Relaxed structures: I4/mmm La2BiO2(101) on Fm-3m Cu(111)

4 cells of La2BiO2(101) on 21 of Cu(111), with [11-1] along [01-1]; the film is strained by +0.3% and −3.2% in the plane and +2.2% along its normal. The learned potential PET-MAD placed the film on the substrate, for up to three pairs of terminations. DFT then relaxed up to 6 Å on each side of the interface, with the rest of the substrate held and the rest of the film rigid, and the same atoms of each slab alone.

The interface (12 Bi, 126 Cu, 24 La and 24 O atoms), relaxed in r2SCAN+rVV10:
186
Lattice="-3.7859 -6.5574 0 11.3577 -10.929 0 0 0 38.4" pbc="T T F"
Cu 5.048 -14.577 7.683
Cu 7.572 -14.577 7.683
Cu 3.787 -12.391 7.683
Cu 6.31 -12.391 7.683
Cu 8.834 -12.391 7.683
Cu 2.525 -10.205 7.683
Cu 5.048 -10.205 7.683
Cu 7.572 -10.205 7.683
Cu 10.096 -10.205 7.683
Cu -1.261 -8.019 7.683
Cu 1.263 -8.019 7.683
Cu 3.787 -8.019 7.683
Cu 6.31 -8.019 7.683
Cu -2.523 -5.834 7.683
Cu 0.001 -5.834 7.683
Cu 2.525 -5.834 7.683
Cu 5.048 -5.834 7.683
Cu -1.261 -3.648 7.683
Cu 1.262 -3.648 7.683
Cu 3.787 -3.648 7.683
Cu 0.001 -1.462 7.683
Cu 7.572 -16.034 9.71
Cu 6.31 -13.849 9.71
Cu 8.834 -13.849 9.71
Cu 2.524 -11.663 9.71
Cu 5.048 -11.663 9.71
Cu 7.572 -11.663 9.71
Cu 10.096 -11.663 9.71
Cu 1.262 -9.477 9.71
Cu 3.786 -9.477 9.71
Cu 6.31 -9.477 9.71
Cu 8.834 -9.477 9.71
Cu -2.524 -7.291 9.71
Cu 0 -7.291 9.71
Cu 2.524 -7.291 9.71
Cu 5.048 -7.291 9.71
Cu 7.572 -7.291 9.71
Cu -1.262 -5.106 9.71
Cu 1.262 -5.106 9.71
Cu 3.786 -5.106 9.71
Cu 0 -2.92 9.71
Cu 2.524 -2.92 9.71
Cu 6.315 -15.298 11.743
Cu 5.053 -13.113 11.743
Cu 7.577 -13.113 11.743
Cu 1.267 -10.927 11.743
Cu 3.791 -10.927 11.743
Cu 6.315 -10.927 11.743
Cu 8.839 -10.927 11.743
Cu 0.005 -8.741 11.743
Cu 2.529 -8.741 11.743
Cu 5.053 -8.741 11.743
Cu 7.577 -8.741 11.743
Cu -3.781 -6.555 11.743
Cu -1.257 -6.555 11.743
Cu 1.267 -6.555 11.743
Cu 3.791 -6.555 11.743
Cu 6.315 -6.555 11.743
Cu -2.519 -4.369 11.743
Cu 0.005 -4.369 11.743
Cu 2.529 -4.369 11.743
Cu -1.257 -2.184 11.743
Cu 1.267 -2.184 11.743
Cu 5.049 -14.569 13.792
Cu 7.57 -14.547 13.8
Cu 3.776 -12.39 13.786
Cu 6.293 -12.387 13.811
Cu 8.833 -12.381 13.801
Cu 2.518 -10.192 13.809
Cu 5.024 -10.214 13.796
Cu 7.569 -10.206 13.768
Cu 10.107 -10.203 13.769
Cu -1.259 -8.023 13.789
Cu 1.251 -8.007 13.789
Cu 3.779 -8.028 13.796
Cu 6.308 -8.019 13.768
Cu -2.514 -5.807 13.787
Cu -0.007 -5.829 13.806
Cu 2.517 -5.831 13.784
Cu 5.041 -5.835 13.778
Cu 3.78 -3.651 13.786
Cu -1.271 -3.641 13.808
Cu 1.257 -3.639 13.792
Cu 0.003 -1.457 13.774
Cu 7.569 -15.984 15.811
Cu 2.504 -11.653 15.829
Cu 7.54 -11.657 15.833
Cu 10.102 -11.645 15.831
Cu 6.276 -9.489 15.783
Cu 8.846 -9.49 15.794
Cu 1.225 -9.442 15.845
Cu 2.502 -7.286 15.818
Cu 5.04 -7.298 15.829
Cu 7.545 -7.284 15.822
Cu -2.521 -7.24 15.793
Cu 1.252 -5.079 15.846
Cu 3.772 -5.107 15.833
Cu -0.022 -2.894 15.847
Cu 2.516 -2.919 15.847
Cu 6.283 -13.848 15.904
Cu 8.824 -13.802 15.876
Cu 4.995 -11.673 15.87
Cu 3.77 -9.47 15.897
Cu -0.032 -7.282 15.858
Cu -1.247 -5.076 15.894
Cu 7.566 -8.824 17.718
Cu 8.736 -10.969 17.841
Cu 1.269 -10.86 17.824
Cu 1.227 -6.555 17.83
Cu 3.714 -6.625 17.849
Cu -3.716 -6.476 17.796
Cu 1.237 -2.059 17.777
Cu 8.849 -15.238 17.872
Cu 6.246 -10.972 17.855
Cu 5.053 -8.767 17.936
Cu 2.494 -8.735 17.91
Cu 6.282 -6.519 17.872
Cu 2.547 -4.407 17.903
Cu 6.296 -15.34 17.955
Cu 4.996 -13.148 17.966
Cu 7.523 -13.134 17.956
Cu 10.08 -13.059 17.966
Cu 3.769 -10.908 17.96
Cu -0.048 -8.71 17.967
Cu -1.227 -6.479 17.97
Cu 0.031 -4.301 17.999
Bi 10.12 -10.996 20.048
Bi 7.127 -7.96 20.053
Bi 4.628 -5.597 20.06
Bi 1.786 -3.04 20.082
O 7.333 -13.794 20.924
O -1.212 -5.688 20.907
O 4.512 -11.059 20.989
O 1.658 -8.416 20.953
La 0.957 -6.287 21.037
La -1.866 -3.525 21.045
La 6.678 -11.644 21.091
La 3.833 -8.93 21.141
La 6.122 -15.041 22.476
La 0.467 -9.628 22.536
La -2.409 -6.909 22.468
La 3.325 -12.292 22.572
O 8.36 -15.601 22.848
O 5.573 -12.818 22.904
O 2.722 -10.084 22.945
O -0.154 -7.41 22.875
Bi 9.35 -11.891 23.828
Bi 6.528 -9.144 23.846
Bi 0.793 -3.678 23.813
Bi 3.641 -6.389 23.851
O 6.533 -14.662 24.849
O -1.999 -6.474 24.84
O 3.723 -11.898 24.906
O 0.86 -9.182 24.884
La 8.797 -15.155 25.109
La 0.275 -6.938 25.127
La 5.992 -12.404 25.163
La 3.142 -9.644 25.188
La 9.07 -9.389 26.368
La 6.231 -6.657 26.368
La 3.391 -3.925 26.368
La 0.552 -1.193 26.368
O 7.545 -16.439 26.81
O 4.706 -13.707 26.81
O 1.866 -10.975 26.81
O -0.973 -8.242 26.81
Bi 8.463 -12.742 28.149
Bi 5.624 -10.01 28.149
Bi 2.784 -7.278 28.149
Bi -0.055 -4.545 28.149
O 5.691 -15.521 28.754
O 2.851 -12.789 28.754
O 0.012 -10.056 28.754
O -2.828 -7.324 28.754
La 7.94 -16.028 29.04
La 5.101 -13.295 29.04
La 2.262 -10.563 29.04
La -0.578 -7.831 29.04
La 8.374 -10.098 30.33
La 5.534 -7.365 30.33
La 2.695 -4.633 30.33
La -0.145 -1.901 30.33
O 10.53 -10.697 30.754
O 7.691 -7.965 30.754
O 4.852 -5.232 30.754
O 2.012 -2.5 30.754

The strained slab of I4/mmm La2BiO2(101) alone (12 Bi, 24 La and 24 O atoms), relaxed in r2SCAN+rVV10:
60
Lattice="-3.7859 -6.5574 0 11.3577 -10.929 0 0 0 24" pbc="T T F"
Bi 10.242 -11.563 6.702
Bi 1.088 -2.791 6.668
Bi 7.09 -8.663 7.03
Bi 4.178 -5.784 7.001
O 7.112 -14.062 7.078
O 4.41 -11.273 7.126
O 1.525 -8.454 7.133
O -1.269 -5.841 7.153
La -2.099 -3.787 7.19
La 3.694 -9.119 7.3
La 6.57 -11.899 7.359
La 0.9 -6.295 7.394
La 6.077 -15.204 8.82
La 3.261 -12.395 8.787
La 0.396 -9.606 8.794
La -2.384 -6.927 8.896
O 8.377 -15.609 9.195
O 5.559 -12.913 9.205
O 2.694 -10.109 9.18
O -0.097 -7.357 9.246
Bi 6.446 -9.184 10.007
Bi 3.644 -6.429 9.986
Bi 9.315 -11.945 10.127
Bi 0.785 -3.712 10.142
O 6.518 -14.703 11.18
O 3.68 -11.961 11.175
O 0.853 -9.218 11.184
O -1.956 -6.46 11.23
La 8.806 -15.149 11.446
La 5.967 -12.46 11.426
La 3.107 -9.717 11.414
La 0.298 -6.953 11.485
La 9.07 -9.416 12.661
La 6.231 -6.684 12.661
La 3.391 -3.952 12.661
La 0.552 -1.22 12.661
O 7.545 -16.466 13.103
O 4.706 -13.734 13.103
O 1.866 -11.002 13.103
O -0.973 -8.269 13.103
Bi 8.463 -12.769 14.443
Bi 5.624 -10.037 14.443
Bi 2.784 -7.305 14.443
Bi -0.055 -4.572 14.443
O 5.691 -15.548 15.047
O 2.851 -12.816 15.047
O 0.012 -10.083 15.047
O -2.828 -7.351 15.047
La 7.94 -16.055 15.333
La 5.101 -13.322 15.333
La 2.262 -10.59 15.333
La -0.578 -7.858 15.333
La 8.374 -10.124 16.623
La 5.534 -7.392 16.623
La 2.695 -4.66 16.623
La -0.144 -1.928 16.623
O 10.531 -10.724 17.048
O 7.691 -7.991 17.048
O 4.852 -5.259 17.048
O 2.012 -2.527 17.048

The interface (12 Bi, 126 Cu, 24 La and 24 O atoms), relaxed in r2SCAN+rVV10:
186
Lattice="-3.7859 -6.5574 0 11.3577 -10.929 0 0 0 35.84" pbc="T T F"
Cu 5.048 -14.577 6.854
Cu 7.572 -14.577 6.854
Cu 3.787 -12.391 6.854
Cu 6.31 -12.391 6.854
Cu 8.834 -12.391 6.854
Cu 2.525 -10.205 6.854
Cu 5.048 -10.205 6.854
Cu 7.572 -10.205 6.854
Cu 10.096 -10.205 6.854
Cu -1.261 -8.019 6.854
Cu 1.263 -8.019 6.854
Cu 3.787 -8.019 6.854
Cu 6.31 -8.019 6.854
Cu -2.523 -5.834 6.854
Cu 0.001 -5.834 6.854
Cu 2.525 -5.834 6.854
Cu 5.048 -5.834 6.854
Cu -1.261 -3.648 6.854
Cu 1.262 -3.648 6.854
Cu 3.787 -3.648 6.854
Cu 0.001 -1.462 6.854
Cu 7.572 -16.034 8.881
Cu 6.31 -13.849 8.881
Cu 8.834 -13.849 8.881
Cu 2.524 -11.663 8.881
Cu 5.048 -11.663 8.881
Cu 7.572 -11.663 8.881
Cu 10.096 -11.663 8.881
Cu 1.262 -9.477 8.881
Cu 3.786 -9.477 8.881
Cu 6.31 -9.477 8.881
Cu 8.834 -9.477 8.881
Cu -2.524 -7.291 8.881
Cu 0 -7.291 8.881
Cu 2.524 -7.291 8.881
Cu 5.048 -7.291 8.881
Cu 7.572 -7.291 8.881
Cu -1.262 -5.106 8.881
Cu 1.262 -5.106 8.881
Cu 3.786 -5.106 8.881
Cu 0 -2.92 8.881
Cu 2.524 -2.92 8.881
Cu 6.315 -15.298 10.914
Cu 5.053 -13.113 10.914
Cu 7.577 -13.113 10.914
Cu 1.267 -10.927 10.914
Cu 3.791 -10.927 10.914
Cu 6.315 -10.927 10.914
Cu 8.839 -10.927 10.914
Cu 0.005 -8.741 10.914
Cu 2.529 -8.741 10.914
Cu 5.053 -8.741 10.914
Cu 7.577 -8.741 10.914
Cu -3.781 -6.555 10.914
Cu -1.257 -6.555 10.914
Cu 1.267 -6.555 10.914
Cu 3.791 -6.555 10.914
Cu 6.315 -6.555 10.914
Cu -2.519 -4.369 10.914
Cu 0.005 -4.369 10.914
Cu 2.529 -4.369 10.914
Cu -1.257 -2.184 10.914
Cu 1.267 -2.184 10.914
Cu 7.564 -14.562 12.95
Cu 3.794 -12.391 12.947
Cu 0.013 -10.211 12.941
Cu 10.093 -10.208 12.949
Cu -1.256 -8.006 12.93
Cu 5.063 -5.854 12.946
Cu 1.266 -3.647 12.949
Cu 5.049 -14.598 12.954
Cu 6.306 -12.373 12.981
Cu 8.825 -12.388 12.964
Cu 2.536 -10.178 12.964
Cu 5.034 -10.201 12.98
Cu 7.564 -10.206 12.977
Cu 1.265 -7.996 12.973
Cu 3.78 -8.016 12.993
Cu 6.296 -8.025 12.973
Cu -2.516 -5.818 12.973
Cu -0.016 -5.818 12.966
Cu 2.519 -5.83 12.971
Cu -1.269 -3.64 12.977
Cu 0.002 -1.461 12.953
Cu 2.531 -11.608 14.949
Cu 2.541 -2.87 14.93
Cu 7.559 -15.997 14.968
Cu 8.786 -13.852 15.007
Cu 3.793 -13.841 14.95
Cu 6.269 -13.831 15.009
Cu 10.083 -11.662 14.987
Cu 6.269 -9.486 15.026
Cu 8.837 -9.512 15.035
Cu 1.26 -9.436 14.997
Cu -2.504 -7.273 14.975
Cu -0.023 -7.258 15.012
Cu 1.206 -5.101 14.993
Cu 3.83 -5.125 14.962
Cu 0.008 -2.922 15.001
Cu 5.017 -11.657 15.052
Cu 7.56 -11.659 15.063
Cu 3.782 -9.452 15.116
Cu 2.506 -7.265 15.08
Cu 5.013 -7.305 15.076
Cu -1.276 -5.07 15.12
Cu 2.532 -4.331 16.788
Cu 10.046 -13.159 16.933
Cu 7.563 -8.698 16.927
Cu -3.752 -6.517 16.908
Cu 6.356 -6.472 16.876
Cu 6.308 -15.292 17.05
Cu 1.288 -10.873 17.016
Cu 1.292 -2.145 16.992
Cu 7.518 -13.168 17.082
Cu 6.282 -10.968 17.076
Cu 0.019 -8.698 17.069
Cu 1.19 -6.526 17.081
Cu 8.793 -15.303 17.183
Cu 5.036 -13.104 17.199
Cu 8.841 -10.994 17.154
Cu 3.776 -10.916 17.178
Cu 2.503 -8.735 17.158
Cu 5.067 -8.734 17.224
Cu -1.276 -6.532 17.209
Cu 3.711 -6.493 17.165
Cu 0.008 -4.327 17.226
O 0.491 -3.271 19.049
O 6.14 -8.74 19.088
O 3.427 -6.015 19.147
O 9.047 -11.349 19.175
La 2.707 -3.832 19.545
La 5.606 -6.538 19.629
La -0.129 -1.062 19.591
La 8.39 -9.214 19.658
La 7.693 -12.798 20.514
La 4.834 -10.102 20.535
La 2.033 -7.38 20.511
La -0.84 -4.642 20.514
O 9.894 -13.378 20.933
O 1.369 -5.198 20.917
O 7.041 -10.629 20.967
O 4.232 -7.923 20.974
Bi 7.126 -16.139 22.041
Bi 1.417 -10.668 22.038
Bi -1.381 -7.979 22.01
Bi 4.262 -13.383 22.074
O 8.053 -12.439 22.875
O 5.209 -9.712 22.898
O 2.368 -6.981 22.873
O -0.475 -4.255 22.869
La 7.447 -10.222 23.294
La 4.609 -7.495 23.289
La 1.763 -4.773 23.261
La -1.074 -2.036 23.272
La 6.838 -13.688 24.59
La 3.998 -10.956 24.59
La 1.159 -8.223 24.59
La -1.681 -5.491 24.59
O 9.095 -14.185 24.867
O 6.255 -11.453 24.867
O 3.416 -8.72 24.867
O 0.577 -5.988 24.867
Bi 10.097 -10.392 26.134
Bi 7.258 -7.66 26.134
Bi 4.418 -4.928 26.134
Bi 1.579 -2.195 26.134
O 7.262 -13.249 26.856
O 4.422 -10.517 26.856
O 1.583 -7.785 26.856
O -1.256 -5.052 26.856
La 9.546 -13.73 27.204
La 6.707 -10.998 27.204
La 3.867 -8.266 27.204
La 1.028 -5.533 27.204
La 6.3 -14.223 28.755
La 3.461 -11.491 28.755
La 0.621 -8.759 28.755
La -2.218 -6.026 28.755
O 8.472 -14.809 28.961
O 5.632 -12.077 28.961
O 2.793 -9.345 28.961
O -0.046 -6.612 28.961
Bi 9.542 -10.978 29.079
Bi 6.703 -8.246 29.079
Bi 3.863 -5.513 29.079
Bi 1.024 -2.781 29.079

The strained slab of I4/mmm La2BiO2(101) alone (12 Bi, 24 La and 24 O atoms), relaxed in r2SCAN+rVV10:
60
Lattice="-3.7859 -6.5574 0 11.3577 -10.929 0 0 0 24" pbc="T T F"
O 8.961 -11.527 7.006
O 6.12 -8.794 6.999
O 3.276 -6.059 7.003
O 0.436 -3.329 7.008
La 8.276 -9.396 7.408
La 5.433 -6.662 7.405
La 2.591 -3.927 7.411
La -0.24 -1.195 7.424
La 7.725 -12.797 8.669
La 4.885 -10.063 8.664
La 2.043 -7.331 8.666
La -0.798 -4.602 8.673
O 9.968 -13.308 8.968
O 7.129 -10.577 8.959
O 4.285 -7.846 8.957
O 1.448 -5.113 8.964
Bi 7.152 -16.103 9.745
Bi 4.309 -13.372 9.741
Bi 1.507 -10.668 9.743
Bi -1.339 -7.929 9.748
O 8.136 -12.366 10.895
O 5.297 -9.635 10.892
O 2.454 -6.902 10.893
O -0.383 -4.169 10.896
La 7.539 -10.142 11.349
La 4.699 -7.414 11.349
La 1.862 -4.679 11.351
La -0.977 -1.945 11.354
La 6.859 -13.684 12.535
La 4.02 -10.951 12.535
La 1.181 -8.219 12.535
La -1.659 -5.487 12.535
O 9.117 -14.181 12.812
O 6.277 -11.449 12.812
O 3.438 -8.716 12.812
O 0.598 -5.984 12.812
Bi 10.119 -10.388 14.078
Bi 7.279 -7.656 14.078
Bi 4.44 -4.923 14.078
Bi 1.601 -2.191 14.078
O 7.284 -13.245 14.801
O 4.444 -10.513 14.801
O 1.605 -7.78 14.801
O -1.234 -5.048 14.801
La 9.568 -13.726 15.148
La 6.729 -10.994 15.148
La 3.889 -8.262 15.148
La 1.05 -5.529 15.148
La 6.322 -14.219 16.699
La 3.483 -11.487 16.699
La 0.643 -8.755 16.699
La -2.196 -6.022 16.699
O 8.494 -14.805 16.905
O 5.654 -12.073 16.905
O 2.815 -9.34 16.905
O -0.025 -6.608 16.905
Bi 9.564 -10.974 17.024
Bi 6.725 -8.242 17.024
Bi 3.885 -5.509 17.024
Bi 1.046 -2.777 17.024
